Relaxed structures: In0.6875Ga0.3125As/In0.1875Al0.8125As0.9375Sb0.0625 on In0.75Al0.25As(001)

Each layer is strained to the substrate's lattice, and an alloy is one quasirandom cell.

Bulk In0.1875Al0.8125As0.9375Sb0.0625, strained in its (001) plane (13 Al, 15 As, 3 In and 1 Sb atoms), relaxed in r2SCAN+rVV10:
32
Lattice="8.4584 0 0 0 8.4584 0 0 0 11.0997" pbc="T T T"
In 0.057 0.033 0.615
Al 4.168 0.033 0.609
Al 4.248 4.2 0.69
Al 8.435 4.197 0.684
As 2.112 4.133 1.997
As 2.214 0.099 2.088
As 6.343 4.215 2.097
Sb 6.256 0.001 2.189
Al 2.133 2.141 3.488
In 2.131 6.32 3.496
Al 6.338 2.228 3.57
Al 6.336 6.221 3.584
As 0.008 2.133 4.865
As 4.229 2.144 4.886
As 4.31 6.32 4.999
As 8.384 6.327 4.977
Al 8.427 0.031 6.249
Al 4.26 0.034 6.254
Al 4.242 4.2 6.27
Al 8.442 4.199 6.268
As 2.113 0.096 7.544
As 2.122 4.13 7.518
As 6.33 4.217 7.631
As 6.344 0.011 7.655
Al 2.125 2.144 8.96
Al 6.328 2.13 8.99
In 2.129 6.315 8.965
Al 6.325 6.326 9
As 4.222 2.134 10.349
As 0.002 2.231 10.269
As 8.372 6.231 10.38
As 4.307 6.329 10.46

A superlattice of the two layers (19 Al, 46 As, 6 Ga, 23 In and 2 Sb atoms), relaxed in r2SCAN:
96
Lattice="8.4584 0 0 0 8.4584 0 0 0 34.4217" pbc="T T T"
Ga 4.249 0.025 0.69
In 8.453 0.028 0.721
In 0.027 4.199 0.717
In 4.213 4.203 0.759
As 2.238 0.007 2.148
As 6.232 0.04 2.164
As 6.36 4.193 2.225
As 2.109 4.226 2.27
In 6.311 6.348 3.682
In 2.162 6.366 3.747
In 2.161 2.096 3.764
In 6.307 2.113 3.786
As 8.439 6.362 5.192
As 0.009 2.102 5.259
As 4.264 6.248 5.314
As 4.227 2.217 5.381
Ga 4.248 4.26 6.78
In 8.438 4.258 6.761
In 4.252 8.437 6.764
In 8.431 8.435 6.763
As 2.218 4.332 8.188
As 2.112 8.361 8.241
As 6.342 0.002 8.323
As 6.238 4.232 8.269
In 2.143 2.12 9.632
Ga 6.302 2.109 9.637
Ga 2.149 6.348 9.622
Ga 6.31 6.352 9.625
As 8.457 6.327 10.899
As 8.35 2.13 10.992
As 4.232 6.445 11.008
As 4.325 2.009 11.1
In 4.261 4.254 12.46
In 8.416 4.258 12.497
Ga 4.25 8.431 12.508
In 8.438 8.43 12.48
As 2.128 4.228 13.938
As 2.208 8.451 13.922
As 6.317 4.264 14.04
As 6.249 8.419 13.966
In 2.153 2.129 15.473
In 6.297 2.101 15.493
In 2.152 6.32 15.481
In 6.295 6.354 15.591
As 0 2.216 16.966
As 0.033 6.238 17.021
As 4.219 2.128 17.099
As 4.179 6.329 17.156
In 0.077 0.017 18.385
Al 4.134 0.019 18.397
Al 8.454 4.207 18.424
Al 4.224 4.209 18.472
As 2.101 4.124 19.773
As 6.35 4.234 19.827
As 2.205 0.104 19.883
Sb 6.257 8.443 19.925
Al 2.127 2.144 21.257
Al 6.34 2.23 21.283
Al 6.339 6.218 21.33
In 2.126 6.315 21.255
As 4.241 2.145 22.613
As 8.453 2.133 22.598
As 4.313 6.319 22.735
As 8.38 6.326 22.718
Al 4.265 0.035 23.975
Al 8.423 0.032 23.971
Al 4.248 4.199 23.99
Al 8.437 4.197 23.99
As 2.122 4.128 25.219
As 2.112 0.097 25.251
As 6.331 4.217 25.34
As 6.347 0.01 25.37
Al 2.125 2.147 26.655
Al 6.333 2.133 26.684
In 2.128 6.312 26.66
Al 6.331 6.321 26.697
As 4.226 2.139 28.021
As 0.004 2.24 27.957
As 8.372 6.222 28.074
As 4.312 6.324 28.138
In 0.049 0.036 29.383
Al 4.175 0.035 29.358
Al 4.251 4.197 29.457
Al 8.434 4.193 29.482
As 2.223 0.098 30.814
As 2.132 4.132 30.767
Sb 6.25 0.01 30.945
As 6.323 4.207 30.885
Al 2.159 2.119 32.221
In 2.159 6.339 32.233
Al 6.32 6.234 32.333
Al 6.324 2.214 32.353
As 0.044 2.123 33.542
As 8.391 6.332 33.639
As 4.207 2.059 33.658
As 4.313 6.403 33.754
